Relaxed structures: P42/nmc ZrO2(100) on Fm-3m BaO(100)

5 cells of ZrO2(100) on 6 of BaO(100), with [02-1] along [01-3]; the film is strained by +0.6% and −3.0% in the plane and +1.8% along its normal. The learned potential PET-MAD placed the film on the substrate, for up to three pairs of terminations. DFT then relaxed up to 6 Å on each side of the interface, with the rest of the substrate held and the rest of the film rigid, and the same atoms of each slab alone.

The interface (42 Ba, 152 O and 55 Zr atoms), relaxed in r2SCAN+rVV10:
249
Lattice="3.9007 7.8013 0 -7.8013 7.8013 0 0 0 51.2" pbc="T T F"
Ba 0 3.9 6.69
Ba -3.901 7.8 6.69
Ba 0 7.8 6.69
Ba 3.9 7.8 6.69
Ba -3.901 11.701 6.69
Ba -0.001 11.701 6.69
O -1.955 5.843 6.828
O 1.946 5.843 6.828
O -5.856 9.743 6.828
O -1.955 9.743 6.828
O 1.945 9.743 6.828
O -1.955 13.644 6.828
Ba -1.947 1.954 9.42
O -0.007 3.905 9.362
Ba -5.848 5.855 9.42
Ba -1.947 5.855 9.42
Ba 1.953 5.855 9.42
O -3.908 7.806 9.362
O -0.007 7.806 9.362
O 3.893 7.806 9.362
Ba -5.848 9.755 9.42
Ba -1.947 9.755 9.42
O -3.908 11.706 9.362
O -0.007 11.706 9.362
Ba 0 0 12.2
O -1.95 1.95 12.2
Ba -3.901 3.901 12.2
Ba 0 3.901 12.2
O -5.851 5.851 12.2
O -1.95 5.851 12.2
O 1.95 5.851 12.2
Ba -3.901 7.801 12.2
Ba 0 7.801 12.2
O -5.851 9.752 12.2
O -1.95 9.752 12.2
Ba -3.901 11.702 12.2
O 0 0 14.958
Ba -1.95 1.95 14.958
O -3.901 3.901 14.958
O 0 3.901 14.958
Ba -5.851 5.851 14.958
Ba -1.95 5.851 14.958
Ba 1.95 5.851 14.958
O -3.901 7.801 14.958
O 0 7.801 14.958
Ba -5.851 9.752 14.958
Ba -1.95 9.752 14.958
O -3.901 11.702 14.958
Ba 0 0 17.716
O -1.95 1.95 17.716
Ba -3.901 3.901 17.716
Ba 0 3.901 17.716
O -5.851 5.851 17.716
O -1.95 5.851 17.716
O 1.95 5.851 17.716
Ba -3.901 7.801 17.716
Ba 0 7.801 17.716
O -5.851 9.752 17.716
O -1.95 9.752 17.716
Ba -3.901 11.702 17.716
O -4.011 7.67 20.269
O -3.759 11.711 20.289
Ba -1.918 1.929 20.426
O -0.076 3.879 20.438
Ba 1.926 5.8 20.446
Ba -5.836 5.885 20.382
Ba -2.022 9.758 20.354
O -3.793 3.818 20.496
Ba -2.012 5.833 20.474
O -0.025 7.755 20.481
O -7.677 7.876 20.558
Ba -5.783 9.812 20.643
O 2.565 5.342 22.817
O -2.967 9.482 22.768
Ba -0.816 8.197 23.153
Ba -3.158 11.837 23.25
Ba 3.541 7.597 23.417
Ba -4.579 8 23.847
Ba -2.873 3.717 23.876
Ba 0.567 4.609 23.868
O -1.789 6.125 24.036
O 0.828 1.986 24.099
O -4.976 5.233 24.103
O 1.409 8.636 24.057
O 0.358 6.355 25.898
O -0.883 8.599 25.877
O -2.146 11 25.903
O -1.562 2.561 25.99
O -3.948 7.088 26.044
O 3.424 7.958 25.974
O -4.999 9.508 26.002
O -3.312 13.297 26.025
Zr 0.583 1.97 26.148
O 1.603 3.991 26.096
O -2.941 4.76 26.09
Zr -1.781 6.548 26.128
Zr 1.326 8.24 26.093
Zr -5.033 5.09 26.174
Zr -4.122 11.316 26.495
Zr -1.385 9.724 27.591
Zr -2.217 3.554 27.715
Zr 0.928 5.151 27.742
Zr -4.502 8.205 27.708
Zr -3.779 14.532 27.727
O -1.137 5.371 27.76
O 1.958 6.955 27.818
O -6.574 8.518 27.787
O 0.776 9.295 27.806
O -0.486 11.572 27.846
O 0.018 3.066 27.899
O -5.484 6.196 27.876
O -2.304 7.721 27.851
O -3.456 10.087 28.007
O -4.673 12.457 28.032
O -1.901 2.885 29.702
O 1.224 4.466 29.725
O -3.017 5.228 29.7
O 0.087 6.786 29.72
O -4.186 7.588 29.7
O 3.204 8.355 29.707
O -1.08 9.158 29.671
O -3.4 13.873 29.716
Zr 0.402 2.263 29.779
Zr -5.054 5.368 29.784
Zr -1.936 6.95 29.78
Zr 1.178 8.5 29.769
O -5.387 9.904 29.794
O -2.259 11.512 29.889
Zr -4.256 11.579 29.863
O -0.065 3.201 31.551
Zr -2.325 3.82 31.551
Zr 0.795 5.38 31.551
O -1.246 5.562 31.552
O -5.526 6.321 31.551
O 1.875 7.122 31.552
O -2.405 7.881 31.551
Zr -4.665 8.5 31.551
O -6.707 8.682 31.552
O 0.715 9.442 31.551
Zr -1.545 10.061 31.551
O -3.586 10.242 31.552
O -0.466 11.803 31.552
O -4.746 12.562 31.551
Zr -3.885 14.741 31.551
Zr 0.388 2.29 33.38
O -1.874 2.908 33.381
O 1.247 4.469 33.381
O -3.032 5.23 33.381
Zr -5.073 5.41 33.38
O 0.089 6.79 33.381
Zr -1.952 6.97 33.38
O -4.214 7.589 33.381
O 3.209 8.35 33.381
Zr 1.168 8.531 33.38
O -1.094 9.149 33.381
O -5.372 9.911 33.381
O -2.252 11.471 33.381
Zr -4.293 11.651 33.38
O -3.434 13.83 33.381
O -0.065 3.201 35.21
Zr -2.325 3.82 35.21
Zr 0.795 5.38 35.21
O -1.246 5.562 35.21
O -5.526 6.321 35.21
O 1.875 7.122 35.21
O -2.405 7.881 35.21
Zr -4.665 8.5 35.21
O -6.707 8.682 35.21
O 0.715 9.442 35.21
Zr -1.545 10.061 35.21
O -3.586 10.242 35.21
O -0.466 11.803 35.21
O -4.746 12.562 35.21
Zr -3.885 14.741 35.21
Zr 0.388 2.29 37.038
O -1.874 2.908 37.04
O 1.247 4.469 37.04
O -3.032 5.23 37.04
Zr -5.073 5.41 37.038
O 0.089 6.79 37.04
Zr -1.952 6.97 37.038
O -4.214 7.589 37.04
O 3.209 8.35 37.04
Zr 1.168 8.531 37.038
O -1.094 9.149 37.04
O -5.372 9.911 37.04
O -2.252 11.471 37.04
Zr -4.293 11.651 37.038
O -3.434 13.83 37.04
O -0.065 3.201 38.868
Zr -2.325 3.82 38.869
Zr 0.795 5.38 38.869
O -1.246 5.562 38.869
O -5.526 6.321 38.868
O 1.875 7.122 38.869
O -2.405 7.881 38.868
Zr -4.665 8.5 38.869
O -6.707 8.682 38.869
O 0.715 9.442 38.868
Zr -1.545 10.061 38.869
O -3.586 10.242 38.869
O -0.466 11.803 38.869
O -4.746 12.562 38.868
Zr -3.885 14.741 38.869
Zr 0.422 2.232 40.569
O -3.03 5.231 40.605
Zr -5.039 5.352 40.569
O 0.091 6.791 40.605
Zr -1.919 6.912 40.569
O 3.211 8.352 40.605
Zr 1.202 8.473 40.569
O -5.37 9.912 40.605
O -2.249 11.472 40.605
Zr -4.259 11.593 40.569
O -1.864 2.894 40.744
O 1.256 4.455 40.744
O -4.205 7.575 40.744
O -1.084 9.136 40.744
O -3.424 13.816 40.744
O 0.097 2.875 42.545
O -5.364 5.996 42.545
O -2.243 7.556 42.545
O 0.877 9.116 42.545
O -4.584 12.237 42.545
O -1.058 5.187 42.613
O 2.062 6.747 42.613
O -6.519 8.307 42.613
O -3.399 9.868 42.613
O -0.278 11.428 42.613
Zr -2.086 3.342 42.866
Zr 1.034 4.902 42.866
Zr -4.426 8.023 42.866
Zr -1.306 9.583 42.866
Zr -3.646 14.264 42.866
Zr 0.665 1.737 44.132
Zr -4.795 4.857 44.132
Zr -1.675 6.417 44.132
Zr 1.446 7.978 44.132
Zr -4.015 11.098 44.132
O -1.485 2.139 44.43
O 1.635 3.699 44.43
O -3.826 6.82 44.43
O -0.705 8.38 44.43
O -3.046 13.061 44.43
O -2.717 4.6 44.504
O 0.403 6.16 44.504
O 3.524 7.721 44.504
O -5.057 9.281 44.504
O -1.937 10.841 44.504

The strained slab of P42/nmc ZrO2(100) alone (110 O and 55 Zr atoms), relaxed in r2SCAN+rVV10:
165
Lattice="3.9007 7.8013 0 -7.8013 7.8013 0 0 0 32" pbc="T T F"
O -2.716 4.594 6.718
O 0.405 6.154 6.718
O 3.525 7.715 6.718
O -5.056 9.275 6.717
O -1.935 10.835 6.718
O -1.489 2.141 6.791
O 1.631 3.702 6.791
O -3.83 6.822 6.791
O -0.709 8.383 6.791
O -3.05 13.063 6.791
Zr 0.662 1.74 7.078
Zr -4.799 4.86 7.078
Zr -1.679 6.42 7.078
Zr 1.442 7.981 7.078
Zr -4.019 11.101 7.078
Zr -2.093 3.349 8.352
Zr 1.028 4.909 8.352
Zr -4.433 8.03 8.352
Zr -1.313 9.59 8.352
Zr -3.653 14.271 8.352
O -1.069 5.202 8.608
O 2.052 6.762 8.608
O -6.53 8.322 8.608
O -3.409 9.882 8.608
O -0.289 11.443 8.608
O 0.088 2.887 8.659
O -5.373 6.008 8.659
O -2.252 7.568 8.66
O 0.868 9.129 8.659
O -4.593 12.249 8.659
O -1.861 2.885 10.465
O 1.259 4.445 10.465
O -4.202 7.566 10.465
O -1.081 9.126 10.465
O -3.421 13.807 10.465
Zr 0.42 2.225 10.631
O -3.028 5.22 10.597
Zr -5.041 5.346 10.631
O 0.093 6.78 10.598
Zr -1.92 6.906 10.631
O 3.213 8.34 10.597
Zr 1.201 8.466 10.631
O -5.368 9.9 10.597
O -2.248 11.461 10.598
Zr -4.26 11.587 10.631
O -0.066 3.196 12.34
Zr -2.326 3.815 12.341
Zr 0.795 5.375 12.341
O -1.246 5.557 12.341
O -5.527 6.317 12.34
O 1.874 7.118 12.341
O -2.406 7.877 12.34
Zr -4.666 8.496 12.341
O -6.707 8.678 12.341
O 0.715 9.437 12.34
Zr -1.545 10.056 12.341
O -3.587 10.238 12.341
O -0.466 11.798 12.341
O -4.747 12.558 12.34
Zr -3.886 14.737 12.341
Zr 0.388 2.285 14.169
O -1.874 2.904 14.171
O 1.246 4.464 14.171
O -3.032 5.225 14.17
Zr -5.073 5.406 14.169
O 0.088 6.786 14.17
Zr -1.953 6.966 14.169
O -4.215 7.585 14.171
O 3.209 8.346 14.17
Zr 1.168 8.526 14.169
O -1.094 9.145 14.171
O -5.373 9.906 14.17
O -2.252 11.466 14.17
Zr -4.293 11.647 14.169
O -3.435 13.826 14.171
O -0.066 3.196 15.999
Zr -2.326 3.815 15.999
Zr 0.795 5.375 15.999
O -1.246 5.557 16
O -5.527 6.317 15.999
O 1.874 7.118 16
O -2.406 7.877 15.999
Zr -4.666 8.496 15.999
O -6.707 8.678 16
O 0.715 9.437 15.999
Zr -1.545 10.056 15.999
O -3.587 10.238 16
O -0.466 11.798 16
O -4.747 12.558 15.999
Zr -3.886 14.737 15.999
Zr 0.388 2.285 17.828
O -1.874 2.904 17.829
O 1.246 4.464 17.829
O -3.032 5.225 17.829
Zr -5.073 5.406 17.828
O 0.088 6.786 17.829
Zr -1.953 6.966 17.828
O -4.215 7.585 17.829
O 3.209 8.346 17.829
Zr 1.168 8.526 17.828
O -1.094 9.145 17.829
O -5.373 9.906 17.829
O -2.252 11.466 17.829
Zr -4.293 11.647 17.828
O -3.435 13.826 17.829
O -0.066 3.196 19.658
Zr -2.326 3.815 19.658
Zr 0.795 5.375 19.658
O -1.246 5.557 19.659
O -5.527 6.317 19.658
O 1.874 7.118 19.659
O -2.406 7.877 19.658
Zr -4.666 8.496 19.658
O -6.707 8.678 19.659
O 0.715 9.437 19.658
Zr -1.545 10.056 19.658
O -3.587 10.238 19.659
O -0.466 11.798 19.659
O -4.747 12.558 19.658
Zr -3.886 14.737 19.658
Zr 0.421 2.227 21.358
O -3.03 5.227 21.394
Zr -5.04 5.348 21.358
O 0.09 6.787 21.394
Zr -1.919 6.908 21.358
O 3.211 8.347 21.394
Zr 1.201 8.468 21.358
O -5.371 9.907 21.394
O -2.25 11.468 21.394
Zr -4.26 11.589 21.358
O -1.865 2.89 21.534
O 1.256 4.45 21.534
O -4.205 7.571 21.534
O -1.084 9.131 21.534
O -3.425 13.812 21.534
O 0.097 2.871 23.334
O -5.364 5.991 23.334
O -2.244 7.551 23.334
O 0.877 9.112 23.334
O -4.584 12.232 23.334
O -1.059 5.183 23.403
O 2.062 6.743 23.403
O -6.52 8.303 23.403
O -3.399 9.863 23.403
O -0.279 11.424 23.403
Zr -2.087 3.337 23.655
Zr 1.034 4.898 23.655
Zr -4.427 8.018 23.655
Zr -1.307 9.579 23.655
Zr -3.647 14.259 23.655
Zr 0.665 1.732 24.921
Zr -4.796 4.853 24.921
Zr -1.675 6.413 24.921
Zr 1.445 7.973 24.921
Zr -4.016 11.094 24.921
O -1.486 2.135 25.22
O 1.635 3.695 25.22
O -3.826 6.815 25.22
O -0.706 8.376 25.22
O -3.046 13.056 25.22
O -2.718 4.596 25.293
O 0.403 6.156 25.293
O 3.523 7.716 25.293
O -5.058 9.276 25.293
O -1.938 10.837 25.293
